Relaxed crystal structures

CsTlF2 (Fm-3m), relaxed in r2SCAN+rVV10:
{"group": "Fm-3m", "cell": {"a": 6.951}, "sites": [["Cs", "4a", 0, 0, 0], ["Tl", "4b", 0.5, 0.5, 0.5], ["F", "8c", 0.25, 0.25, 0.25]]}

Cs3BiF6 (Fm-3m), relaxed in r2SCAN+rVV10:
{"group": "Fm-3m", "cell": {"a": 10.01}, "sites": [["Bi", "4a", 0, 0, 0], ["Cs", "4b", 0.5, 0.5, 0.5], ["Cs", "8c", 0.25, 0.25, 0.25], ["F", "24e", 0.2243, 0, 0]]}

CsRbF2 (Fm-3m), relaxed in r2SCAN+rVV10:
{"group": "Fm-3m", "cell": {"a": 6.961}, "sites": [["Cs", "4a", 0, 0, 0], ["Rb", "4b", 0.5, 0.5, 0.5], ["F", "8c", 0.25, 0.25, 0.25]]}

CsKF2 (Fm-3m), relaxed in r2SCAN+rVV10:
{"group": "Fm-3m", "cell": {"a": 6.819}, "sites": [["Cs", "4a", 0, 0, 0], ["K", "4b", 0.5, 0.5, 0.5], ["F", "8c", 0.25, 0.25, 0.25]]}

CsNaF2 (Fm-3m), relaxed in r2SCAN+rVV10:
{"group": "Fm-3m", "cell": {"a": 6.642}, "sites": [["Cs", "4a", 0, 0, 0], ["Na", "4b", 0.5, 0.5, 0.5], ["F", "8c", 0.25, 0.25, 0.25]]}

CsRbF2 (Fm-3m), relaxed in r2SCAN:
{"group": "Fm-3m", "cell": {"a": 7.031}, "sites": [["Cs", "4a", 0, 0, 0], ["Rb", "4b", 0.5, 0.5, 0.5], ["F", "8c", 0.25, 0.25, 0.25]]}
